Relaxed surfaces of Sr5As2O10 (P21)

Miller indices refer to the conventional cell with roughly a = 7.2 Å, b = 7.2 Å, c = 10.7 Å, beta = 90.7°. A slab's termination, or an adsorbate's site, needn't be the most stable one. Unless it was free, the lattice is the bulk crystal's, which may come from another functional.

A (100) slab (8 As, 40 O and 20 Sr atoms), relaxed in r2SCAN with the first 28 atoms held:
68
Lattice="7.1587 0 0 0 10.8769 0 0 0 29.8592" pbc="T T F"
O 0.689 9.092 12.049
O 5.994 3.604 12.472
O 6.93 6.551 12.915
As 0.172 2.74 13.042
Sr 3.677 2.686 12.988
O 3.496 0.268 13.136
O 3.416 5.108 13.06
As 0.104 8.167 13.34
O 6.935 1.119 13.397
O 5.973 9.074 13.916
O 0.768 3.703 14.282
O 1.253 8.069 14.591
Sr 1.706 10.62 14.627
Sr 5.749 5.07 14.856
Sr 2.17 5.711 15.003
Sr 5.286 0.161 15.232
O 4.833 2.713 15.268
O 4.348 7.078 15.577
O 2.393 1.707 15.943
As 3.683 2.614 16.519
O 3.356 9.663 16.462
O 7.076 10.513 16.723
O 6.996 5.673 16.799
As 3.751 8.042 16.817
O 3.35 4.231 16.944
Sr 0.098 8.096 16.871
O 2.414 7.178 17.387
O 4.268 1.69 17.81
O 4.681 2.808 7.924
Sr 5.393 5.242 8.131
O 4.824 7.714 8.177
Sr 5.253 0.402 8.363
O 2.036 2.349 8.88
As 3.585 2.82 9.244
O 3.427 9.86 9.308
As 3.878 8.233 9.494
Sr 0.142 8.155 9.735
O 6.854 10.523 9.698
O 3.698 4.419 9.839
O 6.82 5.775 9.757
O 2.533 7.257 9.77
O 4.19 1.682 10.375
Sr 1.765 0.444 10.696
O 4.925 8.168 10.839
Sr 1.567 5.127 11.074
Sr 5.06 5.765 11.535
O 1.376 2.677 11.836
Sr 5.357 10.45 11.805
O 4.955 8.105 18.023
Sr 1.778 0.332 18.054
Sr 1.481 5.016 18.324
Sr 5.147 5.655 18.785
O 1.346 2.614 19.021
Sr 5.344 10.338 19.163
O 0.611 9.1 19.484
O 0.119 6.362 20.021
Sr 3.722 2.626 20.125
O 6.112 3.525 20.09
O 3.24 5.007 20.102
O 3.275 0.258 20.161
As 0.299 2.548 20.365
O 7.006 0.921 20.551
As 0.005 7.961 20.615
O 5.615 8.432 20.979
Sr 1.674 10.38 21.496
O 1.245 3.067 21.682
Sr 1.814 5.539 21.728
O 1.101 7.973 21.936

A (011) slab (8 As, 40 O and 20 Sr atoms), relaxed in r2SCAN with the first 26 atoms held:
68
Lattice="7.156 0 0 0.0725 13.0211 0 0 0 27.1048" pbc="T T F"
O 6.154 8.691 11.702
Sr 3.557 0.409 11.772
Sr 3.977 7.203 12.018
As 1.572 3.728 12.228
Sr 5.196 3.685 12.249
O 2.869 4.815 12.213
Sr 0.301 6.665 12.213
Sr 1.96 10.198 12.247
As 5.584 10.161 12.279
Sr 0.035 0.318 12.661
O 1.986 2.193 12.84
O 0.32 4.285 13.238
O 6.835 10.868 13.19
O 4.287 9.717 13.271
O 5.252 1.518 13.363
O 1.796 8.08 13.425
O 2.482 12.235 13.68
O 5.616 6.783 14.11
O 4.674 4.195 14.687
Sr 3.526 1.97 15.029
Sr 6.855 8.986 14.971
O 0.6 0.37 15.233
Sr 7.048 2.822 15.298
As 5.25 5.648 15.33
As 1.906 12.252 15.269
Sr 3.179 8.594 15.387
O 5.666 2.948 8.238
O 3.248 6.923 8.19
O 1.611 9.323 8.229
O 4.728 0.18 8.538
Sr 6.773 5.045 9.038
As 2.25 7.975 9.039
Sr 3.409 10.987 9.096
As 5.216 1.673 9.239
Sr 6.995 11.928 9.372
Sr 3.244 4.746 9.561
O 1.168 6.865 9.789
O 3.98 2.338 10.219
O 6.455 1.121 10.276
O 3.116 8.783 10.3
O 1.857 11.972 10.472
O 1.029 3.823 10.603
O 5.227 5.523 10.603
O 5.167 11.254 10.996
O 1.494 10.663 15.674
O 6.632 5.218 16.157
O 3.174 12.834 16.196
O 4.06 6.385 16.262
O 1.827 2.945 16.634
O 1.096 7.93 16.576
O 5.231 9.523 16.598
O 5.248 2.205 16.849
Sr 3.428 4.395 17.914
Sr 3.651 11.09 17.938
Sr 7.029 10.828 18.057
As 1.479 7.791 18.228
O 5.433 12.792 18.336
Sr 1.712 1.163 18.361
As 5.286 1.466 18.407
Sr 5.12 7.607 18.385
O 2.912 8.689 18.377
Sr 7.115 4.454 18.512
O 1.735 6.178 18.649
O 1.686 11.94 18.582
O 5.198 5.419 18.928
O 3.871 2.024 19.126
O 6.699 2.064 19.115
O 0.196 8.51 19.06
